Relaxed structures: P21 HfZrO4(001) [ferroelectric hafnia (100)] on P21/m HfSe3(001)

3 cells of HfZrO4(001) on 4 of HfSe3(001), with [110] along [010]; the film is strained by +4.3% and +0.4% in the plane and −1.4% along its normal. The learned potential PET-MAD placed the film on the substrate, for up to three pairs of terminations. DFT then relaxed up to 6 Å on each side of the interface, with the rest of the substrate held and the rest of the film rigid, and the same atoms of each slab alone.

The interface (48 Hf, 96 O, 72 Se and 24 Zr atoms), relaxed in r2SCAN+rVV10:
240
Lattice="-7.4461 0 0 -3.723 -10.7531 0 0 0 61.44" pbc="T T F"
Se -10.245 -8.61 6.972
Se -6.521 -8.61 6.972
Se -6.514 -5.59 6.951
Se -2.791 -5.59 6.951
Se -6.521 -3.234 6.972
Se -2.799 -3.234 6.972
Se -6.514 -0.213 6.951
Se -2.791 -0.213 6.951
Hf -8.38 -9.793 8.572
Hf -4.657 -9.793 8.572
Hf -8.38 -4.417 8.572
Hf -4.657 -4.417 8.572
Se -8.377 -7.104 9.562
Se -4.654 -7.104 9.562
Se -4.654 -1.727 9.562
Se -0.93 -1.727 9.562
Se -10.239 -9.797 10.542
Se -6.516 -9.797 10.542
Se -6.516 -4.42 10.542
Se -2.793 -4.42 10.542
Hf -6.515 -7.108 11.529
Hf -2.792 -7.108 11.529
Hf -6.515 -1.731 11.529
Hf -2.792 -1.731 11.529
Se -8.377 -8.302 13.127
Se -4.654 -8.302 13.127
Se -8.377 -2.925 13.127
Se -4.654 -2.925 13.127
Se -8.377 -5.937 13.159
Se -4.654 -5.937 13.159
Se -4.654 -0.561 13.159
Se -0.931 -0.561 13.159
Se -10.238 -9.74 16.369
Se -6.515 -9.74 16.369
Se -6.515 -7.375 16.401
Se -2.792 -7.375 16.401
Se -6.515 -4.363 16.369
Se -2.792 -4.363 16.369
Se -6.515 -1.999 16.401
Se -2.792 -1.999 16.401
Hf -8.377 -8.569 17.999
Hf -4.654 -8.569 17.999
Hf -8.377 -3.192 17.999
Hf -4.654 -3.192 17.999
Se -8.377 -5.878 18.978
Se -4.654 -5.878 18.978
Se -4.654 -0.501 18.978
Se -0.931 -0.501 18.978
Se -10.238 -8.568 19.965
Se -6.515 -8.568 19.965
Se -6.515 -3.192 19.965
Se -2.792 -3.192 19.965
Hf -6.515 -5.877 20.944
Hf -2.792 -5.877 20.944
Hf -6.515 -0.5 20.944
Hf -2.792 -0.5 20.944
Se -8.377 -7.071 22.542
Se -4.654 -7.071 22.542
Se -4.654 -1.694 22.542
Se -0.931 -1.694 22.542
Se -8.377 -10.083 22.574
Se -4.654 -10.083 22.574
Se -8.377 -4.706 22.574
Se -4.654 -4.706 22.574
Se -10.238 -8.509 25.785
Se -6.515 -8.509 25.785
Se -6.515 -6.144 25.817
Se -2.792 -6.144 25.817
Se -6.515 -3.132 25.785
Se -2.792 -3.132 25.785
Se -6.515 -0.768 25.817
Se -2.792 -0.768 25.817
Hf -8.377 -7.338 27.414
Hf -4.654 -7.338 27.414
Hf -4.654 -1.961 27.414
Hf -0.931 -1.961 27.414
Se -8.378 -10.016 28.384
Se -4.654 -10.015 28.383
Se -8.373 -4.658 28.389
Se -4.656 -4.662 28.389
Se -6.515 -7.341 29.399
Se -2.793 -7.34 29.398
Se -6.516 -1.965 29.367
Se -2.792 -1.966 29.366
Hf -10.239 -10.004 30.349
Hf -6.516 -10.019 30.35
Hf -6.516 -4.67 30.36
Hf -2.791 -4.672 30.351
Se -8.384 -3.456 31.889
Se -4.645 -3.455 31.869
Se -4.668 -0.485 31.864
Se -0.92 -0.482 31.851
Se -8.359 -8.899 32.081
Se -4.668 -8.898 32.075
Se -8.384 -5.8 32.064
Se -4.647 -5.793 32.088
O -2.752 -7.435 34.357
O -6.478 -3.813 34.378
O -2.748 -0.272 34.367
O -6.577 -7.353 34.562
O -2.853 -3.768 34.561
O -6.58 -0.201 34.556
Hf -6.511 -9.265 35.276
Hf -2.789 -5.688 35.275
Hf -6.512 -2.088 35.327
Hf -10.245 -9.163 35.438
Hf -6.522 -5.574 35.442
Hf -2.796 -1.997 35.463
O -4.721 -8.923 36.123
O -8.445 -5.334 36.122
O -4.713 -1.751 36.142
O -8.3 -9.142 36.284
O -4.575 -5.553 36.286
O -0.859 -1.965 36.313
O -2.739 -7.325 36.896
O -6.464 -3.739 36.912
O -2.739 -0.147 36.904
O -10.329 -10.528 37.218
O -6.607 -6.922 37.223
O -2.883 -3.348 37.232
Zr -4.598 -7.294 37.816
Zr -8.323 -3.713 37.829
Zr -4.596 -0.123 37.822
Zr -8.428 -7.315 38.056
Zr -4.704 -3.732 38.063
Zr -0.983 -0.148 38.06
O -5.28 -9.004 38.708
O -9.004 -5.424 38.71
O -5.28 -1.837 38.712
O -8.513 -9.201 39.07
O -4.789 -5.619 39.071
O -1.069 -2.035 39.078
O -2.978 -7.432 39.421
O -6.702 -3.848 39.426
O -2.978 -0.262 39.423
O -7.15 -7.175 39.848
O -3.427 -3.591 39.848
O -7.15 -0.006 39.848
Hf -6.593 -9.155 40.406
Hf -2.87 -5.571 40.406
Hf -6.593 -1.986 40.406
Hf -10.189 -9.046 40.724
Hf -6.466 -5.461 40.724
Hf -2.743 -1.877 40.724
O -4.813 -8.527 41.258
O -8.536 -4.943 41.258
O -4.813 -1.359 41.258
O -8.277 -8.97 41.736
O -4.554 -5.386 41.736
O -0.831 -1.802 41.736
O -2.696 -7.179 41.944
O -6.42 -3.595 41.944
O -2.696 -0.01 41.944
O -10.394 -10.277 42.443
O -6.671 -6.693 42.443
O -2.948 -3.109 42.443
Zr -4.599 -7.26 42.983
Zr -8.322 -3.675 42.983
Zr -4.599 -0.091 42.983
Zr -8.441 -7.355 43.294
Zr -4.718 -3.77 43.294
Zr -0.995 -0.186 43.294
O -5.314 -8.968 43.869
O -9.037 -5.383 43.869
O -5.314 -1.799 43.869
O -8.529 -9.218 44.357
O -4.806 -5.633 44.357
O -1.083 -2.049 44.357
O -2.955 -7.433 44.543
O -6.678 -3.849 44.543
O -2.955 -0.265 44.543
O -7.149 -7.174 45.024
O -3.426 -3.59 45.024
O -7.149 -0.005 45.024
Hf -6.592 -9.154 45.582
Hf -2.869 -5.57 45.582
Hf -6.592 -1.986 45.582
Hf -10.188 -9.045 45.9
Hf -6.465 -5.46 45.9
Hf -2.742 -1.876 45.9
O -4.812 -8.527 46.434
O -8.535 -4.942 46.434
O -4.812 -1.358 46.434
O -8.276 -8.97 46.911
O -4.553 -5.385 46.911
O -0.83 -1.801 46.911
O -2.696 -7.178 47.119
O -6.419 -3.594 47.119
O -2.696 -0.01 47.119
O -10.393 -10.277 47.618
O -6.67 -6.692 47.618
O -2.947 -3.108 47.618
Zr -4.598 -7.259 48.158
Zr -8.321 -3.675 48.158
Zr -4.598 -0.09 48.158
Zr -8.44 -7.354 48.47
Zr -4.717 -3.769 48.47
Zr -0.994 -0.185 48.47
O -5.313 -8.967 49.045
O -9.036 -5.383 49.045
O -5.313 -1.798 49.045
O -8.537 -9.198 49.465
O -4.814 -5.614 49.465
O -1.091 -2.029 49.465
O -2.957 -7.414 49.819
O -6.68 -3.83 49.819
O -2.957 -0.246 49.819
O -7.075 -7.189 50.176
O -3.352 -3.604 50.176
O -7.075 -0.02 50.176
Hf -6.59 -9.115 50.798
Hf -2.867 -5.53 50.798
Hf -6.59 -1.946 50.798
Hf -10.207 -9.058 51.08
Hf -6.484 -5.473 51.08
Hf -2.761 -1.889 51.08
O -4.783 -8.785 51.699
O -8.506 -5.201 51.699
O -4.783 -1.617 51.699
O -8.328 -9.013 51.957
O -4.605 -5.428 51.957
O -0.882 -1.844 51.957
O -2.776 -7.269 52.545
O -6.499 -3.685 52.545
O -2.776 -0.1 52.545
O -10.298 -10.55 52.771
O -6.575 -6.966 52.771
O -2.852 -3.381 52.771
Zr -4.677 -7.237 53.474
Zr -8.401 -3.653 53.474
Zr -4.677 -0.069 53.474
Zr -8.406 -7.306 53.552
Zr -4.682 -3.721 53.552
Zr -0.959 -0.137 53.552
O -4.753 -9.019 54.396
O -8.476 -5.434 54.396
O -4.753 -1.85 54.396
O -8.355 -9.041 54.53
O -4.632 -5.457 54.53
O -0.909 -1.873 54.53

The strained slab of P21 HfZrO4(001) [ferroelectric hafnia (100)] alone (24 Hf, 96 O and 24 Zr atoms), relaxed in r2SCAN+rVV10:
144
Lattice="-7.4461 0 0 -3.723 -10.7531 0 0 0 33.6" pbc="T T F"
O -2.767 -7.404 6.714
O -6.49 -3.82 6.714
O -2.767 -0.235 6.715
O -6.588 -7.352 6.91
O -2.865 -3.767 6.91
O -6.588 -0.183 6.909
Hf -6.523 -9.255 7.662
Hf -2.8 -5.671 7.662
Hf -6.523 -2.086 7.662
Hf -10.257 -9.15 7.799
Hf -6.534 -5.566 7.799
Hf -2.811 -1.982 7.799
O -4.726 -8.916 8.492
O -8.449 -5.331 8.491
O -4.726 -1.747 8.492
O -8.319 -9.131 8.649
O -4.596 -5.546 8.649
O -0.873 -1.962 8.649
O -2.752 -7.309 9.264
O -6.476 -3.725 9.264
O -2.753 -0.141 9.264
O -10.341 -10.515 9.58
O -6.618 -6.931 9.58
O -2.895 -3.346 9.58
Zr -4.611 -7.276 10.184
Zr -8.334 -3.691 10.184
Zr -4.611 -0.107 10.184
Zr -8.44 -7.294 10.421
Zr -4.717 -3.71 10.421
Zr -0.994 -0.126 10.421
O -5.292 -8.987 11.073
O -9.015 -5.402 11.073
O -5.292 -1.818 11.073
O -8.526 -9.181 11.432
O -4.803 -5.597 11.432
O -1.08 -2.013 11.432
O -2.991 -7.41 11.786
O -6.715 -3.826 11.786
O -2.991 -0.241 11.786
O -10.886 -10.738 12.211
O -7.163 -7.153 12.211
O -3.44 -3.569 12.211
Hf -6.606 -9.133 12.769
Hf -2.883 -5.549 12.769
Hf -6.606 -1.965 12.769
Hf -10.202 -9.024 13.087
Hf -6.479 -5.439 13.087
Hf -2.756 -1.855 13.087
O -4.826 -8.506 13.621
O -8.549 -4.921 13.621
O -4.826 -1.337 13.621
O -8.29 -8.949 14.098
O -4.567 -5.364 14.098
O -0.844 -1.78 14.098
O -6.433 -10.742 14.306
O -2.709 -7.157 14.306
O -6.433 -3.573 14.306
O -10.407 -10.256 14.805
O -6.684 -6.671 14.805
O -2.961 -3.087 14.805
Zr -4.612 -7.238 15.345
Zr -8.335 -3.654 15.345
Zr -4.612 -0.069 15.345
Zr -8.454 -7.333 15.657
Zr -4.731 -3.749 15.657
Zr -1.008 -0.164 15.657
O -5.327 -8.946 16.232
O -9.05 -5.362 16.232
O -5.327 -1.777 16.232
O -8.542 -9.196 16.72
O -4.819 -5.612 16.72
O -1.096 -2.027 16.72
O -2.968 -7.412 16.905
O -6.691 -3.827 16.905
O -2.968 -0.243 16.905
O -10.885 -10.737 17.387
O -7.162 -7.152 17.387
O -3.439 -3.568 17.387
Hf -6.605 -9.133 17.945
Hf -2.882 -5.548 17.945
Hf -6.605 -1.964 17.945
Hf -10.201 -9.023 18.262
Hf -6.478 -5.439 18.262
Hf -2.755 -1.854 18.262
O -4.825 -8.505 18.797
O -8.548 -4.921 18.797
O -4.825 -1.336 18.797
O -8.289 -8.948 19.274
O -4.566 -5.363 19.274
O -0.843 -1.779 19.274
O -6.432 -10.741 19.482
O -2.709 -7.157 19.482
O -6.432 -3.572 19.482
O -10.406 -10.255 19.981
O -6.683 -6.671 19.981
O -2.96 -3.086 19.981
Zr -4.611 -7.237 20.521
Zr -8.334 -3.653 20.521
Zr -4.611 -0.069 20.521
Zr -8.453 -7.332 20.832
Zr -4.73 -3.748 20.832
Zr -1.007 -0.163 20.832
O -5.326 -8.945 21.407
O -9.049 -5.361 21.407
O -5.326 -1.776 21.407
O -8.55 -9.176 21.827
O -4.827 -5.592 21.827
O -1.104 -2.007 21.827
O -2.97 -7.393 22.182
O -6.693 -3.808 22.182
O -2.97 -0.224 22.182
O -10.811 -10.752 22.538
O -7.088 -7.167 22.538
O -3.365 -3.583 22.538
Hf -6.603 -9.093 23.161
Hf -2.88 -5.508 23.161
Hf -6.603 -1.924 23.161
Hf -10.22 -9.036 23.443
Hf -6.497 -5.452 23.443
Hf -2.774 -1.867 23.443
O -4.796 -8.764 24.061
O -8.519 -5.179 24.061
O -4.796 -1.595 24.061
O -8.341 -8.991 24.32
O -4.618 -5.407 24.32
O -0.895 -1.822 24.32
O -2.788 -7.247 24.908
O -6.512 -3.663 24.908
O -2.789 -0.079 24.908
O -10.311 -10.528 25.134
O -6.588 -6.944 25.134
O -2.865 -3.36 25.134
Zr -4.69 -7.215 25.837
Zr -8.414 -3.631 25.837
Zr -4.69 -0.047 25.837
Zr -8.418 -7.284 25.915
Zr -4.695 -3.7 25.915
Zr -0.972 -0.115 25.915
O -4.766 -8.997 26.759
O -8.489 -5.413 26.759
O -4.765 -1.828 26.759
O -8.368 -9.02 26.893
O -4.645 -5.435 26.893
O -0.922 -1.851 26.893

The interface (48 Hf, 96 O, 72 Se and 24 Zr atoms), relaxed in r2SCAN+rVV10:
240
Lattice="-7.4461 0 0 -3.723 -10.7531 0 0 0 61.44" pbc="T T F"
Se -6.514 -5.59 6.929
Se -2.791 -5.59 6.929
Se -6.514 -0.213 6.929
Se -2.791 -0.213 6.929
Se -10.245 -8.61 6.95
Se -6.521 -8.61 6.95
Se -6.521 -3.234 6.95
Se -2.799 -3.234 6.95
Hf -8.38 -9.793 8.551
Hf -4.657 -9.793 8.551
Hf -8.38 -4.417 8.551
Hf -4.657 -4.417 8.551
Se -8.377 -7.104 9.54
Se -4.654 -7.104 9.54
Se -4.654 -1.727 9.54
Se -0.93 -1.727 9.54
Se -10.239 -9.797 10.521
Se -6.516 -9.797 10.521
Se -6.516 -4.42 10.521
Se -2.793 -4.42 10.521
Hf -6.515 -7.108 11.508
Hf -2.792 -7.108 11.508
Hf -6.515 -1.731 11.508
Hf -2.792 -1.731 11.508
Se -8.377 -8.302 13.105
Se -4.654 -8.302 13.105
Se -8.377 -5.937 13.137
Se -4.654 -5.937 13.137
Se -8.377 -2.925 13.105
Se -4.654 -2.925 13.105
Se -4.654 -0.561 13.137
Se -0.931 -0.561 13.137
Se -10.238 -9.74 16.348
Se -6.515 -9.74 16.348
Se -6.515 -4.363 16.348
Se -2.792 -4.363 16.348
Se -6.515 -7.375 16.38
Se -2.792 -7.375 16.38
Se -6.515 -1.999 16.38
Se -2.792 -1.999 16.38
Hf -8.377 -8.569 17.978
Hf -4.654 -8.569 17.978
Hf -8.377 -3.192 17.978
Hf -4.654 -3.192 17.978
Se -8.377 -5.878 18.956
Se -4.654 -5.878 18.956
Se -4.654 -0.501 18.956
Se -0.931 -0.501 18.956
Se -10.238 -8.568 19.944
Se -6.515 -8.568 19.944
Se -6.515 -3.192 19.944
Se -2.792 -3.192 19.944
Hf -6.515 -5.877 20.923
Hf -2.792 -5.877 20.923
Hf -6.515 -0.5 20.923
Hf -2.792 -0.5 20.923
Se -8.377 -7.071 22.52
Se -4.654 -7.071 22.52
Se -4.654 -1.694 22.52
Se -0.931 -1.694 22.52
Se -8.377 -10.083 22.553
Se -4.654 -10.083 22.553
Se -8.377 -4.706 22.553
Se -4.654 -4.706 22.553
Se -10.238 -8.509 25.763
Se -6.515 -8.509 25.763
Se -6.515 -6.144 25.795
Se -2.792 -6.144 25.795
Se -6.515 -3.132 25.763
Se -2.792 -3.132 25.763
Se -6.515 -0.768 25.795
Se -2.792 -0.768 25.795
Hf -8.377 -7.338 27.393
Hf -4.654 -7.338 27.393
Hf -4.654 -1.961 27.393
Hf -0.931 -1.961 27.393
Se -8.379 -10.035 28.366
Se -4.651 -10.025 28.373
Se -8.376 -4.647 28.363
Se -4.655 -4.637 28.357
Se -6.516 -7.341 29.348
Se -2.792 -7.34 29.349
Se -6.512 -1.962 29.367
Se -2.795 -1.96 29.365
Hf -10.236 -10.037 30.341
Hf -6.517 -10.039 30.332
Hf -6.514 -4.646 30.326
Hf -2.793 -4.63 30.322
Se -4.64 -5.865 31.82
Se -8.369 -8.829 31.864
Se -4.664 -8.835 31.936
Se -8.394 -5.852 31.897
Se -8.366 -3.494 31.974
Se -4.665 -3.516 32.009
Se -4.649 -0.43 32.002
Se -0.933 -0.446 31.969
O -10.144 -9.416 34.329
O -6.409 -5.807 34.316
O -2.739 -2.164 34.29
O -6.553 -9.217 34.525
O -2.82 -5.604 34.515
O -6.566 -2.015 34.486
Zr -4.552 -2.139 35.145
Zr -4.511 -9.323 35.167
Zr -8.224 -5.739 35.159
Zr -0.932 -2.14 35.346
Zr -8.345 -9.322 35.388
Zr -4.614 -5.723 35.379
O -8.753 -7.436 36.054
O -5.035 -3.844 36.051
O -1.307 -0.269 36.06
O -8.336 -4.035 36.24
O -4.619 -7.623 36.262
O -4.637 -0.465 36.286
O -2.817 -2.248 36.846
O -10.287 -9.41 36.861
O -6.565 -5.827 36.854
O -6.97 -9.204 37.192
O -3.247 -5.613 37.186
O -6.97 -2.03 37.171
Hf -2.817 -7.575 37.77
Hf -6.543 -3.982 37.758
Hf -2.81 -0.413 37.768
Hf -6.493 -7.467 38.091
Hf -2.772 -3.88 38.088
Hf -6.485 -0.305 38.084
O -8.492 -7.002 38.649
O -4.771 -3.413 38.645
O -4.766 -10.59 38.651
O -4.542 -7.418 39.009
O -8.266 -3.834 39.002
O -4.539 -0.251 39.014
O -10.13 -9.185 39.385
O -6.408 -5.602 39.384
O -2.685 -2.019 39.382
O -6.65 -8.7 39.819
O -2.927 -5.116 39.819
O -6.65 -1.532 39.819
Zr -4.578 -9.267 40.359
Zr -8.301 -5.683 40.359
Zr -4.578 -2.098 40.359
Zr -8.42 -9.362 40.67
Zr -4.697 -5.778 40.67
Zr -0.974 -2.193 40.67
O -9.016 -7.391 41.245
O -5.293 -3.806 41.245
O -1.57 -0.222 41.245
O -4.785 -7.641 41.733
O -8.508 -4.056 41.733
O -4.785 -0.472 41.733
O -10.38 -9.441 41.919
O -6.657 -5.856 41.919
O -2.934 -2.272 41.919
O -7.128 -9.181 42.4
O -3.405 -5.597 42.4
O -7.128 -2.013 42.4
Hf -2.848 -7.577 42.958
Hf -6.571 -3.993 42.958
Hf -2.848 -0.408 42.958
Hf -6.444 -7.468 43.276
Hf -2.721 -3.883 43.276
Hf -6.444 -0.299 43.276
O -4.791 -10.534 43.81
O -8.514 -6.95 43.81
O -4.791 -3.365 43.81
O -4.532 -7.392 44.287
O -8.255 -3.808 44.287
O -4.532 -0.224 44.287
O -10.121 -9.186 44.495
O -6.398 -5.601 44.495
O -2.675 -2.017 44.495
O -6.649 -8.7 44.994
O -2.926 -5.115 44.994
O -6.649 -1.531 44.994
Zr -4.577 -9.266 45.534
Zr -8.3 -5.682 45.534
Zr -4.577 -2.098 45.534
Zr -8.419 -9.361 45.846
Zr -4.696 -5.777 45.846
Zr -0.973 -2.192 45.846
O -9.015 -7.39 46.421
O -5.292 -3.805 46.421
O -1.569 -0.221 46.421
O -4.784 -7.64 46.909
O -8.507 -4.056 46.909
O -4.784 -0.471 46.909
O -10.38 -9.44 47.095
O -6.656 -5.856 47.095
O -2.933 -2.271 47.095
O -7.128 -9.181 47.576
O -3.405 -5.596 47.576
O -7.128 -2.012 47.576
Hf -2.847 -7.576 48.133
Hf -6.57 -3.992 48.133
Hf -2.847 -0.408 48.133
Hf -6.444 -7.467 48.451
Hf -2.721 -3.883 48.451
Hf -6.444 -0.298 48.451
O -4.79 -10.533 48.986
O -8.513 -6.949 48.986
O -4.79 -3.365 48.986
O -4.556 -7.4 49.377
O -8.279 -3.816 49.377
O -4.556 -0.232 49.377
O -10.129 -9.197 49.803
O -6.406 -5.612 49.803
O -2.683 -2.028 49.803
O -6.569 -8.808 50.126
O -2.846 -5.224 50.126
O -6.569 -1.639 50.126
Zr -4.684 -9.218 50.791
Zr -8.407 -5.633 50.791
Zr -4.684 -2.049 50.791
Zr -8.378 -9.357 50.923
Zr -4.655 -5.773 50.923
Zr -0.932 -2.188 50.923
O -8.278 -7.446 51.677
O -4.555 -3.861 51.677
O -0.832 -0.277 51.677
O -4.225 -7.502 51.891
O -7.948 -3.917 51.891
O -4.225 -0.333 51.891
O -9.55 -9.325 52.766
O -5.864 -9.216 52.782
O -5.827 -5.741 52.766
O -2.141 -5.632 52.782
O -2.104 -2.157 52.766
O -5.864 -2.047 52.782
Hf -9.309 -7.466 53.577
Hf -5.586 -3.882 53.577
Hf -1.863 -0.297 53.577
Hf -5.518 -7.49 53.698
Hf -1.795 -3.906 53.698
Hf -5.518 -0.322 53.698
O -7.5 -7.465 54.403
O -3.777 -3.881 54.403
O -7.5 -0.297 54.403
O -3.707 -7.486 54.528
O -7.43 -3.902 54.528
O -3.707 -0.317 54.528

The strained slab of P21 HfZrO4(001) [ferroelectric hafnia (100)] alone (24 Hf, 96 O and 24 Zr atoms), relaxed in r2SCAN+rVV10:
144
Lattice="-7.4461 0 0 -3.723 -10.7531 0 0 0 33.6" pbc="T T F"
O -10.087 -9.636 6.739
O -6.44 -5.709 6.68
O -6.462 -9.227 6.838
O -7.298 -2.107 6.809
O -3.592 -2.06 6.757
O -2.724 -5.364 6.878
Zr -4.447 -9.409 7.585
Zr -8.184 -5.665 7.625
Zr -1.758 -2.226 7.596
Zr -8.22 -9.322 7.715
Zr -4.566 -5.62 7.666
Zr -5.463 -1.994 7.651
O -8.793 -7.462 8.357
O -4.509 -7.541 8.408
O -5.234 -3.828 8.403
O -1.508 -0.368 8.402
O -8.506 -3.968 8.751
O -4.786 -0.34 8.784
O -10.535 -9.409 9.283
O -6.636 -5.826 9.252
O -2.901 -2.241 9.333
O -6.911 -9.17 9.534
O -3.325 -5.573 9.54
O -6.668 -1.999 9.515
Hf -2.885 -7.537 10.077
Hf -6.515 -3.968 10.167
Hf -2.802 -0.393 10.184
Hf -6.554 -7.447 10.509
Hf -2.713 -3.893 10.5
Hf -6.414 -0.26 10.505
O -8.543 -6.991 11.01
O -4.764 -10.636 11.056
O -4.754 -3.472 11.067
O -4.565 -7.431 11.347
O -8.23 -3.81 11.434
O -4.507 -0.22 11.458
O -10.121 -9.18 11.775
O -6.417 -5.632 11.788
O -2.688 -2.04 11.8
O -6.645 -8.709 12.215
O -2.922 -5.125 12.215
O -6.645 -1.54 12.215
Zr -4.573 -9.276 12.755
Zr -8.296 -5.691 12.755
Zr -4.573 -2.107 12.755
Zr -8.415 -9.371 13.066
Zr -4.691 -5.786 13.066
Zr -0.969 -2.202 13.066
O -9.011 -7.399 13.641
O -5.288 -3.815 13.641
O -1.565 -0.23 13.641
O -4.78 -7.649 14.129
O -8.503 -4.065 14.129
O -4.78 -0.48 14.129
O -10.375 -9.449 14.315
O -6.652 -5.865 14.315
O -2.929 -2.28 14.315
O -7.123 -9.19 14.796
O -3.4 -5.606 14.796
O -7.123 -2.021 14.796
Hf -2.843 -7.586 15.354
Hf -6.566 -4.001 15.354
Hf -2.843 -0.417 15.354
Hf -6.439 -7.476 15.672
Hf -2.716 -3.892 15.672
Hf -6.439 -0.308 15.672
O -4.786 -10.543 16.206
O -8.509 -6.958 16.206
O -4.786 -3.374 16.206
O -4.527 -7.401 16.683
O -8.25 -3.817 16.683
O -4.527 -0.232 16.683
O -10.116 -9.194 16.892
O -6.393 -5.61 16.892
O -2.67 -2.026 16.892
O -6.644 -8.708 17.391
O -2.921 -5.124 17.391
O -6.644 -1.539 17.391
Zr -4.572 -9.275 17.93
Zr -8.295 -5.691 17.93
Zr -4.572 -2.106 17.93
Zr -8.414 -9.37 18.242
Zr -4.691 -5.785 18.242
Zr -0.968 -2.201 18.242
O -9.01 -7.398 18.817
O -5.287 -3.814 18.817
O -1.564 -0.23 18.817
O -4.779 -7.648 19.305
O -8.502 -4.064 19.305
O -4.779 -0.48 19.305
O -10.374 -9.448 19.491
O -6.651 -5.864 19.491
O -2.928 -2.28 19.491
O -7.122 -9.189 19.972
O -3.399 -5.605 19.972
O -7.122 -2.021 19.972
Hf -2.842 -7.585 20.53
Hf -6.565 -4.001 20.53
Hf -2.842 -0.416 20.53
Hf -6.438 -7.476 20.848
Hf -2.715 -3.891 20.848
Hf -6.438 -0.307 20.848
O -4.785 -10.542 21.382
O -8.508 -6.957 21.382
O -4.785 -3.373 21.382
O -4.551 -7.409 21.773
O -8.274 -3.824 21.773
O -4.551 -0.24 21.773
O -10.123 -9.205 22.199
O -6.401 -5.621 22.199
O -2.678 -2.037 22.199
O -6.563 -8.817 22.522
O -2.84 -5.232 22.522
O -6.563 -1.648 22.522
Zr -4.679 -9.226 23.188
Zr -8.402 -5.642 23.188
Zr -4.679 -2.058 23.188
Zr -8.373 -9.366 23.32
Zr -4.649 -5.781 23.32
Zr -0.927 -2.197 23.32
O -8.273 -7.454 24.073
O -4.55 -3.87 24.073
O -0.827 -0.285 24.073
O -4.22 -7.51 24.287
O -7.943 -3.926 24.287
O -4.22 -0.342 24.287
O -9.545 -9.334 25.162
O -5.859 -9.225 25.179
O -5.822 -5.75 25.162
O -2.135 -5.64 25.179
O -2.099 -2.165 25.162
O -5.859 -2.056 25.179
Hf -9.304 -7.475 25.973
Hf -5.581 -3.89 25.973
Hf -1.858 -0.306 25.973
Hf -5.513 -7.499 26.094
Hf -1.79 -3.914 26.094
Hf -5.513 -0.33 26.094
O -7.494 -7.474 26.799
O -3.771 -3.889 26.799
O -7.494 -0.305 26.799
O -3.702 -7.495 26.924
O -7.425 -3.91 26.924
O -3.701 -0.326 26.924
